Relaxed surfaces of Ca2ZnWO6 (P21/c)

Miller indices refer to the conventional cell with roughly a = 5.4 Å, b = 5.6 Å, c = 9.4 Å, beta = 125.0°. A slab's termination, or an adsorbate's site, needn't be the most stable one. Unless it was free, the lattice is the bulk crystal's, which may come from another functional.

A (010) slab (8 Ca, 24 O, 4 W and 4 Zn atoms), relaxed in r2SCAN:
40
Lattice="5.4073 0 0 0.0435 7.6978 0 0 0 26.5865" pbc="T T F"
O 1.078 4.372 7.611
O 3.812 3.584 8.156
O 0.472 1.919 8.881
W 0.05 3.769 8.904
Ca 2.723 5.494 8.87
O 4.957 5.828 9.248
Zn 0.103 0.002 9.396
Ca 2.769 2.086 9.542
O 1.956 7.384 10.088
O 1.516 4.123 10.219
O 4.381 3.524 10.749
O 4.265 0.457 10.827
Ca 0.037 5.566 11.53
O 2.164 1.835 11.771
Zn 2.725 3.834 11.921
W 2.736 7.689 11.873
O 3.193 5.852 12.03
Ca 5.319 1.973 12.199
O 1.135 7.326 12.812
O 1.027 4.212 13.157
O 3.708 0.363 13.429
O 3.817 3.477 13.774
Ca 2.637 5.822 14.387
O 0.468 2.003 14.556
W 5.418 3.841 14.713
Zn 0.043 7.683 14.666
O 4.889 5.684 14.816
Ca 2.719 1.717 15.056
O 1.583 4.306 15.76
O 1.699 7.373 15.838
O 4.197 0.274 16.367
O 4.638 3.535 16.499
Ca 0.087 5.935 17.044
Zn 2.828 3.851 17.191
O 2.231 1.979 17.338
Ca 5.405 1.645 17.717
O 3.197 5.768 17.705
W 2.775 7.618 17.683
O 1.131 7.433 18.431
O 3.76 0.523 18.976

A (011) slab (24 Ca, 72 O, 12 W and 12 Zn atoms), relaxed in r2SCAN:
120
Lattice="10.8145 0 0 -5.3638 9.5164 0 0 0 28.5978" pbc="T T F"
Zn 10.682 0.198 8.11
O 6.543 6.193 8.177
Zn 7.723 4.728 8.27
O 0.996 5.73 8.347
O 9.601 1.645 8.425
O 7.251 2.965 8.388
Ca 2.591 7.48 8.436
O 2.223 2.978 8.529
O 1.667 0.301 8.605
Ca -2.647 7.835 8.743
O 7.313 0.194 8.773
O 4.292 1.266 8.842
O 4.752 8.069 8.812
O -0.446 7.94 8.851
Ca 5.047 3.368 8.955
Ca 0.054 3.455 9.004
O -1.575 5.457 9.091
O 3.929 5.532 9.096
W 2.689 1.63 9.631
W 8.015 1.632 9.614
W 0.064 6.416 9.752
W 5.412 6.447 9.772
O 6.044 4.834 10.528
O 1.6 7.275 10.465
O -3.932 7.433 10.519
Ca 0.046 9.472 10.518
O 6.518 1.995 10.749
O 9.074 2.927 10.677
O 1.096 1.95 10.785
O 3.664 2.905 10.843
O 0.454 4.809 10.814
O 3.122 0.184 10.942
O 8.651 0.353 10.962
Ca 5.5 9.414 10.952
Ca 2.736 5.025 11.148
Ca -2.51 5.028 11.254
O -1.056 6.984 11.289
O 4.417 7.007 11.294
Zn -0.015 3.232 11.979
Zn 5.373 3.262 12.023
Zn 2.695 8.093 12.038
Zn -2.623 8.056 12.07
O 1.008 9.101 12.743
Ca 2.625 1.545 12.843
Ca 8.007 1.563 12.842
O -4.294 9.038 12.888
O -3.184 6.34 13.107
O 2.201 6.324 13.076
O 7.089 3.71 13.197
O -1.143 4.569 13.245
O 4.259 4.599 13.2
O -0.498 1.724 13.262
O 1.69 3.675 13.264
O 4.869 1.777 13.366
Ca -0.055 6.66 13.397
Ca 5.346 6.65 13.49
O 3.915 8.739 13.6
O -1.536 8.777 13.682
W -0.022 0.176 14.299
W 5.386 0.176 14.299
W -2.704 4.935 14.299
W 2.704 4.935 14.299
O 6.943 1.092 14.916
O 1.493 1.13 14.997
Ca 0.061 3.219 15.108
Ca 5.462 3.209 15.201
O 0.538 8.092 15.232
O 3.717 6.194 15.334
O 5.906 8.145 15.336
O 1.148 5.27 15.398
O 6.55 5.3 15.352
O -1.682 6.159 15.401
O 3.207 3.545 15.522
O 8.592 3.529 15.491
O 9.701 0.831 15.71
Ca -2.6 8.306 15.756
Ca 2.782 8.325 15.755
O 4.4 0.768 15.855
Zn 8.031 1.813 16.528
Zn 2.712 1.776 16.56
Zn 0.035 6.607 16.574
Zn 5.422 6.637 16.619
O 0.99 2.862 17.304
O 6.464 2.885 17.308
Ca 7.918 4.841 17.344
Ca 2.671 4.844 17.45
O 2.12 0 17.636
Ca -0.092 0.455 17.646
O 7.649 0.169 17.656
O 4.953 5.06 17.783
O 1.744 6.964 17.754
O -1.111 7.874 17.849
O 4.311 7.919 17.813
O -3.667 6.942 17.921
Ca 5.361 0.397 18.08
O 9.34 2.436 18.078
O 3.807 2.594 18.133
O -0.637 5.035 18.07
W -0.004 3.422 18.826
W 5.343 3.453 18.845
W -2.607 8.237 18.983
W 2.718 8.239 18.967
O 1.478 4.337 19.502
O 6.982 4.412 19.506
Ca 5.353 6.414 19.593
Ca 0.36 6.501 19.643
O 5.854 1.929 19.747
O 3.458 0.159 19.824
O 0.655 1.8 19.786
O 1.116 8.603 19.755
Ca 8.054 2.034 19.855
O 9.104 0.051 19.993
O 3.185 6.891 20.069
Ca 2.817 2.389 20.161
O -1.844 6.904 20.21
O -4.194 8.224 20.173
O 4.411 4.139 20.25
Zn -2.316 5.141 20.328
O -1.136 3.676 20.42
Zn 0.089 0.154 20.487

A (10-1) slab (8 Ca, 24 O, 4 W and 4 Zn atoms), relaxed in r2SCAN:
40
Lattice="5.5952 0 0 0 7.6979 0 0 0 26.2403" pbc="T T F"
O 3.904 0.32 7.55
O 1.119 0.153 8.164
O 2.658 5.71 8.683
W 2.787 7.597 8.833
Ca 5.27 1.651 9.055
Zn 2.918 3.865 9.348
O 2.87 1.922 9.39
Ca 0.32 5.961 9.369
O 4.798 4.012 9.928
O 4.296 7.411 10.144
O 1.691 7.382 10.71
O 1.651 4.227 10.82
O 0.167 1.938 11.303
Ca 2.522 1.737 11.65
W 0.002 3.769 11.732
Ca 3.04 5.901 11.754
Zn 0.016 7.668 11.843
O 5.362 5.641 12.147
O 3.939 3.459 12.59
O 3.818 0.284 12.948
O 1.02 3.489 13.293
O 1.141 0.314 13.651
O 2.564 5.83 14.093
Zn 2.814 3.803 14.397
W 2.799 0.004 14.508
Ca 0.243 5.57 14.486
Ca 5.319 2.035 14.59
O 2.964 1.834 14.937
O 4.449 7.244 15.42
O 4.488 4.088 15.53
O 1.498 4.059 16.097
O 2 7.458 16.312
O 0.072 1.851 16.85
Ca 3.117 5.51 16.871
Zn 0.121 7.606 16.893
Ca 2.473 2.122 17.185
W 5.585 3.873 17.407
O 5.455 5.76 17.557
O 3.916 3.62 18.077
O 1.106 3.452 18.691

A (10-2) slab (12 Ca, 36 O, 6 W and 6 Zn atoms), relaxed in r2SCAN:
60
Lattice="5.5952 0 0 0 9.3822 0 0 0 28.3294" pbc="T T F"
O 4.833 2.263 8.058
Zn 2.991 2.005 8.226
O 3.709 7.341 8.281
O 1.69 3.247 8.495
Ca 3.121 5.085 8.526
Ca 5.224 9.296 8.75
O 1.085 7.634 8.9
O 5.285 4.906 9.026
O 2.899 0.368 9.124
W 0.025 3.184 9.597
W 2.702 7.898 9.708
O 0.277 1.39 10.328
O 2.629 6.106 10.426
O 3.977 3.285 10.577
Ca 0.229 6.336 10.778
O 4.366 8.196 10.791
Ca 2.433 1.559 11.133
O 1.065 3.75 11.099
O 1.747 8.552 11.313
Zn 2.774 4.68 11.908
Zn 5.589 0.01 11.956
O 4.563 5.563 12.618
O 3.922 0.984 12.773
Ca 5.287 3.114 12.945
O 1.579 5.947 13.042
Ca 3.098 7.774 12.98
O 1.202 1.345 13.185
O 2.969 3.354 13.48
O 5.41 8.01 13.522
W 0.018 6.216 14.088
W 2.815 1.567 14.242
O 0.171 4.428 14.849
O 2.613 9.155 14.807
O 4 6.438 15.145
Ca 0.3 0.008 15.349
O 4.376 1.836 15.287
Ca 2.489 4.668 15.385
O 1.124 6.798 15.556
O 1.765 2.219 15.712
Zn 5.572 3.102 16.421
Zn 2.791 7.773 16.374
O 4.545 8.612 17.016
O 3.863 4.032 17.231
Ca 5.231 6.224 17.196
O 1.568 8.969 17.539
Ca 3.027 1.446 17.552
O 1.179 4.497 17.752
O 5.427 1.677 17.903
O 3.074 6.393 18.001
W 5.499 9.266 18.622
W 2.823 4.599 18.733
O 0.101 7.415 19.206
O 2.487 2.877 19.303
O 3.882 0.148 19.43
Ca 2.426 7.868 19.58
Ca 0.323 2.697 19.803
O 4.488 4.536 19.834
O 0.911 0.442 20.048
Zn 0.194 5.777 20.104
O 2.035 5.519 20.271

A (11-3) slab (16 Ca, 48 O, 8 W and 8 Zn atoms), relaxed in r2SCAN:
80
Lattice="7.781 0 0 0.2959 10.9199 0 0 0 26.392" pbc="T T F"
O 0.737 7.106 7.612
O 7.546 1.629 7.692
O 7.785 4.406 8.074
O 7.96 9.849 8.1
O 2.164 2.84 8.61
W 0.328 2.792 8.875
W 0.268 8.235 8.872
Ca 1.805 5.468 8.991
O 6.127 7.824 9.015
Ca 6.162 5.387 9.202
O 2.271 8.578 9.243
Ca 6.299 0.314 9.313
Zn 4.028 2.96 9.447
Zn 4.21 8.361 9.356
Ca 2.199 10.857 9.423
O 5.96 2.902 9.478
O 3.857 4.88 9.963
O 4.592 10.168 10.026
O 0.352 1.377 10.262
O 0.5 6.82 10.265
O 0.543 3.951 10.639
O 3.427 1.583 10.677
O 7.838 9.431 10.683
O 4.021 7.293 10.992
O 6.034 5.559 11.441
Ca 1.931 8.144 11.649
Ca 6.202 8.085 11.571
O 5.847 0.671 11.743
W 4.043 0.114 11.773
Ca 6.457 2.932 11.754
W 4.16 5.567 11.818
O 2.493 10.424 11.837
Zn 0.078 0.039 11.944
Zn 0.281 5.516 11.899
Ca 2.162 2.951 12.022
O 2.314 5.515 12.264
O 4.357 3.825 12.557
O 4.823 9.536 12.833
O 7.824 7.304 12.967
O 0.549 1.697 13.079
O 3.71 1.172 13.313
O 4.512 6.485 13.425
O 7.513 4.254 13.559
O 7.979 9.964 13.835
O 2.24 8.274 14.128
Zn 4.181 2.83 14.448
Ca 2.393 10.838 14.37
Zn 4.274 8.273 14.493
O 6.193 2.198 14.649
W 0.216 2.755 14.619
O 2.061 3.365 14.555
W 0.395 8.222 14.574
Ca 5.879 10.858 14.638
Ca 2.624 5.646 14.743
Ca 6.134 5.704 14.821
O 6.302 8.23 14.951
O 0.534 6.496 15.4
O 0.832 1.287 15.715
O 4.498 4.358 15.709
O 4.012 9.839 15.753
O 3.907 1.492 16.13
O 4.055 6.969 16.127
O 7.744 3.621 16.366
O 0.698 8.91 16.429
Zn 0.527 10.83 16.945
O 6.375 10.887 16.914
Ca 2.356 2.932 16.969
Zn 0.345 5.428 17.036
Ca 5.74 2.555 17.079
O 2.283 5.211 17.149
Ca 6.174 8.402 17.19
O 6.209 5.966 17.377
Ca 2.75 8.321 17.401
W 3.931 0.077 17.517
W 4.287 5.554 17.52
O 2.095 0.029 17.782
O 4.376 3.941 18.292
O 4.551 9.383 18.318
O 4.494 1.241 18.7
O 3.817 6.684 18.78
